Relaxed structures from a DFT study of gaseous 2-C5F8; name: octafluoro-2-pentyne

They can include metastable forms and fragments. An ion may have rearranged or come apart. Learned potentials proposed many of the starting structures.

The neutral form of the molecule with SMILES FC(F)(F)C#CC(F)(F)C(F)(F)F (5 C and 8 F atoms, singlet), relaxed in ωB97X-D3(BJ):
13
pbc="F F F"
F -2.943 0.755 -1.364
C -2.732 0.496 -0.066
F -3.445 -0.59 0.264
F -3.193 1.532 0.648
C -1.29 0.278 0.199
C -0.121 0.108 0.425
C 1.318 -0.096 0.682
F 1.879 1.047 1.14
F 1.499 -1.061 1.613
C 2.09 -0.524 -0.603
F 3.384 -0.682 -0.325
F 1.598 -1.676 -1.067
F 1.957 0.415 -1.546

The cation of the molecule with SMILES FC(F)(F)C#CC(F)(F)C(F)(F)F (5 C and 8 F atoms, charge +1, doublet), relaxed in ωB97X-D3(BJ):
13
pbc="F F F"
F -1.952 0.248 -2.384
C -2.459 0.106 -1.162
F -3.135 -1.031 -1.084
F -3.254 1.129 -0.879
C -1.312 0.083 -0.179
C -0.389 0.08 0.61
C 0.737 0.073 1.46
F 1.166 1.183 1.97
F 0.991 -0.966 2.189
C 2.252 -0.201 -0.007
F 3.279 -0.206 0.764
F 1.948 -1.329 -0.539
F 2.127 0.831 -0.76

The anion of the molecule with SMILES FC(F)(F)C#CC(F)(F)C(F)(F)F (5 C and 8 F atoms, charge -1, doublet), relaxed in ωB97X-D3(BJ):
13
pbc="F F F"
F -3.05 0.532 -1.303
C -2.481 -0.4 -0.478
F -2.755 -1.612 -1.05
F -3.249 -0.372 0.656
C -1.032 -0.181 -0.316
C -0.358 0.04 0.766
C 1.088 0.263 0.937
F 1.342 1.491 1.517
F 1.646 -0.675 1.784
C 1.987 0.233 -0.334
F 3.291 0.452 -0.018
F 1.934 -0.956 -0.95
F 1.638 1.185 -1.21

The neutral form of the molecule with SMILES F[C](C#CC(F)(F)F)C(F)(F)F (5 C and 7 F atoms, doublet), relaxed in ωB97X-D3(BJ):
12
pbc="F F F"
F -1.506 1.004 1.86
C -1.195 0.444 0.699
C 0.114 0.174 0.384
C 1.261 -0.076 0.087
C 2.652 -0.383 -0.282
F 3.38 -0.672 0.803
F 2.7 -1.433 -1.11
F 3.232 0.655 -0.901
C -2.377 0.142 -0.18
F -3.077 1.255 -0.443
F -1.972 -0.389 -1.334
F -3.213 -0.721 0.417

The cation of the molecule with SMILES F[C](C#CC(F)(F)F)C(F)(F)F (5 C and 7 F atoms, charge +1, singlet), relaxed in ωB97X-D3(BJ):
12
pbc="F F F"
F -1.473 1.256 1.674
C -1.185 0.549 0.67
C 0.116 0.246 0.377
C 1.249 -0.054 0.066
C 2.68 -0.406 -0.299
F 3.222 -1.016 0.738
F 2.684 -1.195 -1.354
F 3.31 0.725 -0.564
C -2.409 0.065 -0.171
F -3.073 1.139 -0.55
F -1.978 -0.618 -1.209
F -3.144 -0.691 0.623

The anion of the molecule with SMILES F[C](C#CC(F)(F)F)C(F)(F)F (5 C and 7 F atoms, charge -1, singlet), relaxed in ωB97X-D3(BJ):
12
pbc="F F F"
F -1.346 1.136 1.763
C -1.045 0.331 0.673
C 0.137 -0.25 0.534
C 1.23 -0.894 0.462
C 2.428 -0.387 -0.208
F 3.451 -0.187 0.67
F 2.901 -1.26 -1.144
F 2.326 0.805 -0.888
C -2.2 0.205 -0.228
F -2.657 1.404 -0.7
F -1.924 -0.553 -1.303
F -3.301 -0.351 0.368

The neutral form of the molecule with SMILES F[C](F)C#CC(F)(F)C(F)(F)F (5 C and 7 F atoms, doublet), relaxed in ωB97X-D3(BJ):
12
pbc="F F F"
F 3.359 0.94 -1.757
C 2.622 1.04 -0.674
F 3.111 1.898 0.192
C 1.47 0.344 -0.476
C 0.453 -0.296 -0.29
C -0.842 -0.948 -0.11
F -1.453 -1.129 -1.304
F -0.711 -2.166 0.471
C -1.793 -0.107 0.789
F -2.959 -0.732 0.931
F -1.246 0.069 1.993
F -2.009 1.087 0.235

The cation of the molecule with SMILES F[C](F)C#CC(F)(F)C(F)(F)F (5 C and 7 F atoms, charge +1, singlet), relaxed in ωB97X-D3(BJ):
12
pbc="F F F"
F 3.206 1.106 -1.782
C 2.655 1.02 -0.658
F 3.259 1.592 0.281
C 1.467 0.346 -0.467
C 0.426 -0.24 -0.303
C -0.874 -0.964 -0.088
F -1.419 -1.227 -1.274
F -0.595 -2.098 0.56
C -1.842 -0.076 0.76
F -2.996 -0.689 0.895
F -1.287 0.143 1.949
F -2.002 1.087 0.128

The anion of the molecule with SMILES F[C](F)C#CC(F)(F)C(F)(F)F (5 C and 7 F atoms, charge -1, singlet), relaxed in ωB97X-D3(BJ):
12
pbc="F F F"
F -3.399 -1.132 -1.044
C -2.088 -0.931 -1.35
F -1.759 -1.809 -2.337
C -1.294 -0.058 -0.801
C -0.539 0.884 -0.332
C 0.286 0.591 0.845
F 0.26 1.622 1.765
F -0.036 -0.531 1.61
C 1.783 0.391 0.488
F 2.317 1.486 -0.071
F 2.516 0.118 1.588
F 1.953 -0.631 -0.362

The neutral form of the molecule with SMILES F[C](F)C(F)(F)C#CC(F)(F)F (5 C and 7 F atoms, doublet), relaxed in ωB97X-D3(BJ):
12
pbc="F F F"
F -2.323 -1.007 -1.285
C -2.432 -0.269 -0.197
F -2.465 -1.009 0.895
C -1.455 0.902 -0.129
F -1.786 1.658 0.943
F -1.614 1.644 -1.247
C -0.053 0.46 -0.013
C 1.057 0.034 0.085
C 2.435 -0.479 0.207
F 2.994 -0.628 -0.999
F 3.195 0.362 0.917
F 2.447 -1.668 0.821

The cation of the molecule with SMILES F[C](F)C(F)(F)C#CC(F)(F)F (5 C and 7 F atoms, charge +1, singlet), relaxed in ωB97X-D3(BJ):
12
pbc="F F F"
F -2.403 -0.992 -1.23
C -2.184 -0.398 -0.163
F -2.538 -0.968 0.88
C -1.413 0.965 -0.129
F -1.856 1.637 0.927
F -1.703 1.604 -1.257
C -0.023 0.543 -0.023
C 1.077 0.079 0.072
C 2.461 -0.488 0.201
F 3.003 -0.612 -1.002
F 3.202 0.315 0.948
F 2.377 -1.685 0.776

The anion of the molecule with SMILES F[C](F)C(F)(F)C#CC(F)(F)F (5 C and 7 F atoms, charge -1, singlet), relaxed in ωB97X-D3(BJ):
12
pbc="F F F"
F -2.387 -0.987 -1.709
C -2.431 -0.665 -0.424
F -3.674 -0.838 0.042
C -1.428 -0.236 0.339
F -1.765 0.009 1.62
F 0.138 -0.244 -1.385
C -0.019 0.007 -0.007
C 0.91 0.391 0.835
C 2.267 0.582 0.309
F 2.845 -0.552 -0.205
F 2.378 1.532 -0.676
F 3.166 1.001 1.26
